Relaxed structures from a DFT study of an N dangling bond (backed by two Si and one Al) near the interface of Si3N4 on the polar faces of Al0.25Ga0.75N

They can include metastable forms and reference structures, such as a clean host or a free molecule. Learned potentials proposed many of the starting structures, and made any amorphous part.

A reaction's end (Al20Ga55H22N146Si50, charge +1), relaxed in HSE06:
293
Lattice="11.4786 0 0 -0.4415 11.4701 0 -0.3003 -0.2072 23.7841" pbc="T T T"
H 7.316 10.314 0.025
N 10.199 1.201 0.477
N 0.039 6.632 0.536
N 9.173 4.408 0.681
N 6.993 1.982 0.804
N 3.831 2.716 0.834
N 0.751 3.523 0.839
N 6.088 5.026 0.765
N 10.567 9.683 0.834
N 4.305 11.08 0.775
N 8.308 7.373 0.925
N 5.247 8.044 0.92
N 2.126 8.902 0.851
N 1.639 0.418 0.963
N 3.101 5.808 0.966
N 7.476 10.422 1.014
Ga 8.745 2.499 1.248
Ga 10.143 7.86 1.339
Al 9.257 10.971 1.327
Ga 6.541 0.274 1.424
Ga 3.364 0.896 1.443
Al 0.408 1.68 1.361
Ga 5.688 3.191 1.401
Ga 10.952 4.873 1.398
Ga 7.834 5.574 1.444
Ga 1.79 7.053 1.377
Al 0.843 10.192 1.43
Ga 2.58 4.097 1.462
Al 4.765 6.27 1.457
Ga 6.991 8.632 1.549
Ga 3.904 9.331 1.5
N 9.236 10.94 3.244
N 0.366 1.76 3.28
N 8.799 2.518 3.257
N 10.971 4.849 3.312
N 10.11 7.844 3.299
N 0.869 10.081 3.338
N 6.534 0.207 3.375
N 3.5 0.959 3.391
N 5.667 3.324 3.362
N 2.581 4.057 3.411
N 7.832 5.549 3.369
N 4.832 6.331 3.378
N 1.739 7.116 3.376
N 3.904 9.325 3.427
N 6.956 8.616 3.457
Ga 1.694 0.45 3.922
Ga 10.106 1.246 3.944
Ga 7.005 2.016 3.926
Al 3.047 5.833 3.921
Ga 10.555 9.649 3.935
Ga 3.909 2.758 3.992
Ga 0.81 3.524 3.969
Ga 9.21 4.29 3.951
Al 6.095 5.059 3.976
Ga -0.026 6.61 3.995
Ga 8.338 7.344 3.977
Al 5.223 8.082 4.015
Al 2.146 8.857 4.001
Ga 7.461 10.437 3.969
Ga 4.352 11.147 4.037
N 1.707 0.465 5.903
N 10.112 1.232 5.901
N 7 1.963 5.903
N 3.905 2.754 5.94
N 0.787 3.547 5.929
N 9.264 4.304 5.905
N 6.118 5.048 5.864
N 3.009 5.847 5.854
N -0.02 6.562 5.949
N 8.347 7.364 5.915
N 5.202 8.133 5.895
N 2.173 8.856 5.905
N 10.55 9.654 5.889
N 7.436 10.459 5.923
N 4.379 11.135 5.993
Al 6.562 0.217 6.526
Ga 8.775 2.502 6.509
Ga 5.681 3.263 6.527
Ga 2.581 4.058 6.523
Al 10.995 4.806 6.524
Ga 7.886 5.562 6.492
Ga 4.784 6.326 6.513
Al 1.733 7.099 6.494
Ga 10.124 7.876 6.531
Ga 6.987 8.647 6.498
Al 3.905 9.368 6.52
Ga 9.224 10.92 6.538
Ga 3.465 0.969 6.568
Ga 0.399 1.741 6.561
Ga 0.844 10.15 6.552
N 6.557 0.219 8.434
N 11.009 4.794 8.426
N 7.844 5.558 8.432
N 1.741 7.102 8.391
N 6.959 8.629 8.445
N 3.934 9.333 8.411
N 3.442 1.008 8.548
N 0.437 1.705 8.545
N 8.775 2.505 8.457
N 5.647 3.29 8.492
N 2.628 4.016 8.495
N 4.84 6.324 8.478
N 10.12 7.913 8.478
N 0.862 10.198 8.536
N 9.231 10.919 8.493
Ga 9.214 4.314 9.02
Al 6.122 5.042 9.037
Ga -0.024 6.608 9.026
Ga 8.325 7.365 9.008
Al 5.235 8.101 9.027
Ga 4.336 11.126 9.049
Ga 10.104 1.238 9.106
Ga 6.997 2.004 9.077
Al 3.919 2.771 9.095
Ga 0.858 3.523 9.13
Ga 3.039 5.826 9.088
Ga 2.174 8.864 9.119
Ga 7.449 10.407 9.067
Al 1.734 0.458 9.172
Ga 10.571 9.693 9.181
N 9.21 4.316 10.948
N 6.146 5.011 10.932
N 8.353 7.386 10.922
N 5.226 8.101 10.914
N 3.931 2.782 11.024
N -0.002 6.645 10.956
N 7.459 10.407 11.033
N 4.3 11.04 10.996
N 1.728 0.459 11.139
N 10.092 1.297 11.056
N 7.054 1.985 11.054
N 0.843 3.507 11.143
N 2.992 5.85 11.051
N 2.186 8.814 11.088
N 10.564 9.754 11.211
Ga 6.506 0.164 11.547
Ga 10.977 4.873 11.523
Ga 4.812 6.294 11.543
Ga 3.543 0.969 11.608
Al 8.803 2.58 11.562
Ga 5.714 3.254 11.634
Ga 7.876 5.625 11.556
Ga 10.103 7.898 11.598
Ga 6.991 8.601 11.559
Al 0.369 1.721 11.66
Al 1.685 7.077 11.685
Al 3.933 9.239 11.697
Ga 2.623 4.077 11.767
Ga 0.933 10.095 11.849
Ga 9.146 11.028 11.75
H 0.24 1.535 13.237
N 6.131 0.004 13.385
H 4.099 1.396 13.361
N 8.927 2.94 13.372
N 6.946 8.278 13.449
H 3.011 10.812 13.431
H 3.76 10.919 13.377
N 10.763 5.189 13.453
N 8.047 5.764 13.49
N 5.123 6.053 13.453
N 9.955 7.789 13.494
N 3.964 8.426 13.482
N 1.358 7.098 13.566
N 5.637 3.188 13.735
N 2.997 4.336 13.687
N 9.017 -0.01 13.806
N 1.466 9.696 13.837
H -0.054 4.521 13.873
Si 9.129 4.553 13.927
H 6.604 3.424 13.97
Si 8.353 7.413 14.014
Si 5.43 7.655 14.038
Si -0.256 6.815 14.131
Si 4.627 4.623 14.248
Si 5.484 1.346 14.343
H 0.465 2.656 14.304
Si 2.422 8.266 14.311
H 9.314 10.97 14.358
Si 8.831 1.71 14.541
Si 6.946 11.178 14.491
N 0.557 3.399 15.008
N 7.222 1.373 15.08
Si 0.86 10.541 15.136
Si 2.157 3.954 15.155
N 1.528 0.755 15.349
N 10.645 10.637 15.543
N 9.185 4.308 15.593
N 4.639 0.478 15.747
N 10.097 1.836 15.739
N 3.34 2.763 15.688
N 8.437 7.85 15.716
N 5.664 7.658 15.751
N 6.567 10.177 15.787
N -0.416 6.781 15.876
Si 10.604 3.457 16.023
N 4.708 4.834 15.968
N 2.791 8.021 16.028
Si -0.109 0.796 16.123
Si 3.015 1.173 16.114
H 9.021 5.096 16.204
N 1.937 5.277 16.274
Si 7.009 8.586 16.298
Si 4.526 3.342 16.847
Si 9.777 7.578 16.76
Si 4.359 7.937 16.758
N 1.248 9.995 16.766
Si 5.24 10.874 16.764
H 6.378 2.03 16.906
Si 0.466 5.757 17.023
Si 3.437 5.407 17.076
Si -0.4 10.197 17.171
N 4.212 9.586 17.371
N 11.054 4.213 17.464
Si 2.484 9.146 17.458
N 5.665 2.342 17.568
H 6.796 6.049 17.701
N 2.562 1.374 17.753
N 10.262 8.912 17.798
N -0.16 0.323 17.853
N 6.819 0.121 18.022
N 3.476 3.996 18.047
N 9.384 6.426 17.951
N 4.059 6.707 17.966
N 7.056 8.769 18.009
H 1.976 0.644 18.133
N 0.583 6.754 18.446
H 8.699 2.153 18.595
Si 7.912 5.991 18.66
Si 7.345 10.365 18.73
Si 2.657 2.724 18.798
Si 10.046 3.893 18.907
Si 5.88 1.275 19.013
N 9.639 2.214 18.971
N 8.342 4.428 19.204
Si 10.55 6.515 19.24
N 2.099 8.84 19.192
Si 10.348 0.69 19.279
N 8.958 10.68 19.348
Si 10.083 9.298 19.5
Si 6.488 8.128 19.579
Si 4.266 6.285 19.69
N 4.965 -0.071 19.81
N 1.294 3.03 19.826
Si 1.587 7.264 19.797
N 10.922 4.977 19.931
N 3.819 2.282 19.956
N 5.408 4.902 20.024
N 2.55 5.858 20.12
N 7.481 6.861 20.107
N 4.882 7.93 20.132
N 6.387 2.483 20.216
N 9.878 7.775 20.18
N 6.628 9.758 20.172
N 2.126 0.322 20.345
Si 7.096 4.051 20.301
N -0.042 9.893 20.432
Si 1.705 10.064 20.424
Si 1.114 4.657 20.473
Si 4.883 3.363 20.611
Si 3.758 0.725 20.655
Si 4.77 9.742 20.66
Si 1.116 1.598 20.909
H -0.397 10.708 20.947
N 10.978 0.934 20.997
Si 8.675 7.372 21.331
N 0.683 7.36 21.4
H 0.138 8.22 21.351
N 3.126 9.896 21.52
Si 7.248 10.094 21.773
N 8.365 0.276 22.026
N 7.338 4.318 22.036
N 0.763 4.827 22.183
N 9.534 6.027 22.216
N 8.182 8.742 22.179
N 4.054 0.941 22.329
N 4.496 3.639 22.264
N 5.518 10.152 22.256
H 7.563 0.823 22.354
Si 9.803 1.252 22.386
N 1.658 2.295 22.394
N 10.101 3.031 22.385
H 5.452 6.132 22.391
Si -0.178 6.237 22.5
Si 8.95 4.401 22.693
Si 5.753 4.745 22.797
Si 4.042 10.831 22.811
Si 3.411 2.411 22.9
Si 0.36 3.347 22.9
H 1.894 8.686 23.616
H 10.224 9.461 23.596
H 7.954 7.33 23.701
H 4.977 7.89 23.685
